Relaxed structures from a DFT study of Sb on Si's site next to interstitial C in Si (Fd-3m)

They can include metastable forms, forms that only their symmetry keeps from distorting, and reference structures, such as a clean host or a free molecule. Many lattices were held, and may come from another functional. Learned potentials proposed many of the starting structures, and made any amorphous part.

A supercell with the defect (1 C, 1 Sb and 215 Si atoms, charge -1), relaxed in r2SCAN:
217
Lattice="16.3327 0 0 0 0 16.3327 0 -16.3327 0" pbc="T T T"
Si 0.671 -15.655 0.693
Si 6.137 -15.653 0.695
Si 11.543 -15.657 0.679
Si 3.406 -12.92 0.692
Si 8.879 -12.923 0.694
Si 14.277 -12.925 0.691
Si 0.676 -10.194 0.69
Si 6.14 -10.182 0.696
Si 11.568 -10.207 0.676
Si 3.404 -7.46 0.683
Si 8.847 -7.483 0.681
Si 14.289 -7.485 0.677
Si 0.673 -4.798 0.696
Si 6.125 -4.765 0.675
Si 11.566 -4.765 0.681
Si 3.403 -2.054 0.696
Si 14.262 -2.057 0.699
Si 8.847 -2.043 0.675
Si 4.769 -14.288 2.042
Si 10.216 -14.289 2.045
Si 15.643 -14.288 2.042
Si 2.039 -11.559 2.04
Si 7.506 -11.559 2.037
Si 12.92 -11.563 2.046
Si 4.772 -8.815 2.03
Si 10.209 -8.846 2.041
Si 15.648 -8.837 2.046
Si 2.041 -6.131 2.048
Si 7.486 -6.122 2.041
Si 12.929 -6.125 2.041
Si 4.769 -3.413 2.045
Si 10.205 -3.403 2.041
Si 15.642 -3.421 2.038
Si 2.039 -0.685 2.043
Si 7.497 -0.685 2.044
Si 12.896 -0.689 2.033
Si 3.403 -15.652 3.397
Si 8.87 -15.656 3.392
Si 14.257 -15.656 3.371
Si 0.676 -12.925 3.396
Si 6.142 -12.924 3.386
Si 11.557 -12.928 3.401
Si 3.405 -10.176 3.371
Si 8.853 -10.205 3.412
Si 14.285 -10.202 3.398
Si 0.678 -7.475 3.403
Si 6.127 -7.481 3.408
Si 11.569 -7.487 3.404
Si 3.405 -4.785 3.393
Si 8.845 -4.762 3.405
Si 14.287 -4.77 3.412
Si 0.673 -2.059 3.387
Si 6.136 -2.053 3.395
Si 11.561 -2.047 3.411
Si 2.04 -14.286 4.746
Si 7.517 -14.291 4.732
Si 12.907 -14.294 4.739
Si 15.644 -11.56 4.748
Si 4.779 -11.53 4.707
Si 2.046 -8.824 4.74
Si 2.043 -3.432 4.734
Si 4.773 -0.688 4.737
Si 15.613 -0.694 4.708
Si 10.209 -11.568 4.774
Si 7.489 -8.843 4.768
Si 12.929 -8.845 4.767
Si 4.768 -6.129 4.769
Si 10.208 -6.124 4.763
Si 15.652 -6.124 4.774
Si 7.488 -3.404 4.771
Si 12.927 -3.406 4.769
Si 10.21 -0.684 4.772
Si 0.619 -15.665 6.043
Si 3.416 -12.869 6.047
Si 6.172 -15.672 6.064
Si 11.573 -15.653 6.131
Si 8.842 -12.932 6.131
Si 14.258 -12.93 6.076
Si 0.677 -10.175 6.075
Si 6.122 -10.206 6.123
Si 11.573 -10.208 6.134
Si 3.403 -7.489 6.13
Si 8.848 -7.483 6.13
Si 14.29 -7.49 6.134
Si 0.682 -4.759 6.131
Si 6.121 -4.765 6.128
Si 11.565 -4.766 6.129
Si 3.421 -2.089 6.063
Si 8.844 -2.037 6.133
Si 14.289 -2.039 6.124
Si 4.844 -14.23 7.32
Si 1.987 -0.753 7.316
Si 15.61 -14.286 7.407
Si 2.039 -11.523 7.407
Si 10.206 -14.292 7.49
Si 7.47 -11.574 7.495
Si 12.943 -11.578 7.482
Si 4.758 -8.859 7.498
Si 15.66 -8.858 7.481
Si 10.21 -8.847 7.488
Si 2.043 -6.123 7.489
Si 7.487 -6.123 7.489
Si 12.93 -6.125 7.488
Si 4.773 -3.399 7.481
Si 10.207 -3.403 7.49
Si 15.659 -3.385 7.495
Si 7.474 -0.692 7.489
Si 12.945 -0.674 7.499
Si 3.122 -15.365 8.334
Si 0.79 -13.036 8.667
Si 8.839 -15.657 8.846
Si 14.317 -15.632 8.845
Si 6.09 -12.938 8.849
Si 11.574 -12.932 8.847
Si 3.383 -10.231 8.844
Si 8.843 -10.209 8.847
Si 0.681 -7.492 8.847
Si 6.124 -7.489 8.848
Si 3.408 -4.758 8.844
Si 14.292 -4.759 8.847
Si 0.693 -2.006 8.845
Si 6.09 -2.022 8.848
Si 11.573 -2.041 8.848
Si 14.372 -10.289 8.852
Si 11.6 -7.517 8.852
Si 8.856 -4.772 8.856
C 2.011 -14.256 9.159
Si 7.505 -14.259 10.198
Si 12.941 -14.291 10.207
Si 15.785 -11.701 10.167
Si 4.719 -11.599 10.228
Si 10.22 -11.558 10.204
Si 2.042 -8.856 10.208
Si 7.479 -8.854 10.214
Si 12.981 -8.897 10.191
Si 4.763 -6.123 10.207
Si 10.229 -6.145 10.201
Si 15.642 -6.136 10.204
Si 2.013 -3.422 10.196
Si 7.474 -3.39 10.177
Si 12.94 -3.394 10.215
Si 10.207 -0.679 10.207
Si 15.689 -0.634 10.228
Sb 4.39 -0.311 10.253
Si 2.404 -14.646 10.863
Si 11.573 -15.652 11.566
Si 8.859 -12.909 11.568
Si 14.323 -12.941 11.559
Si 0.692 -10.24 11.56
Si 6.106 -10.228 11.563
Si 11.586 -10.207 11.565
Si 3.402 -7.49 11.567
Si 8.848 -7.487 11.565
Si 14.29 -7.503 11.564
Si 0.661 -4.777 11.568
Si 6.127 -4.752 11.553
Si 11.57 -4.765 11.565
Si 8.834 -2.044 11.552
Si 14.313 -2.021 11.563
Si 6.183 -15.501 11.686
Si 3.249 -2.106 11.692
Si 0.605 -15.724 11.801
Si 3.471 -12.843 11.801
Si 10.21 -14.289 12.924
Si 7.487 -11.564 12.936
Si 12.952 -11.575 12.912
Si 15.658 -8.868 12.911
Si 4.763 -8.85 12.931
Si 10.216 -8.844 12.922
Si 2.04 -6.126 12.924
Si 7.485 -6.116 12.919
Si 12.926 -6.134 12.921
Si 4.767 -3.402 12.929
Si 10.199 -3.402 12.918
Si 15.647 -3.405 12.936
Si 7.485 -0.682 12.927
Si 12.934 -0.678 12.931
Si 15.594 -14.277 13.016
Si 2.027 -11.504 13.023
Si 4.818 -14.222 13.092
Si 1.969 -0.743 13.102
Si 3.404 -15.657 14.336
Si 14.254 -15.657 14.341
Si 8.847 -15.649 14.288
Si 0.67 -12.92 14.332
Si 11.58 -12.93 14.28
Si 3.409 -10.168 14.344
Si 8.855 -10.202 14.283
Si 14.293 -10.21 14.289
Si 0.68 -7.498 14.28
Si 6.128 -7.484 14.282
Si 11.568 -7.486 14.29
Si 3.398 -4.765 14.29
Si 8.846 -4.763 14.286
Si 14.283 -4.774 14.283
Si 6.117 -2.033 14.294
Si 11.566 -2.046 14.28
Si 6.188 -12.889 14.397
Si 0.635 -2.112 14.402
Si 10.219 -11.567 15.639
Si 7.494 -8.839 15.644
Si 12.931 -8.847 15.648
Si 4.768 -6.121 15.642
Si 15.651 -6.136 15.639
Si 7.486 -3.402 15.646
Si 12.923 -3.41 15.644
Si 10.203 -0.684 15.64
Si 2.04 -14.287 15.678
Si 7.527 -14.29 15.695
Si 12.904 -14.29 15.678
Si 15.642 -11.557 15.674
Si 4.775 -11.537 15.692
Si 2.043 -8.818 15.679
Si 10.207 -6.124 15.65
Si 2.043 -3.445 15.698
Si 4.768 -0.683 15.679
Si 15.62 -0.689 15.694
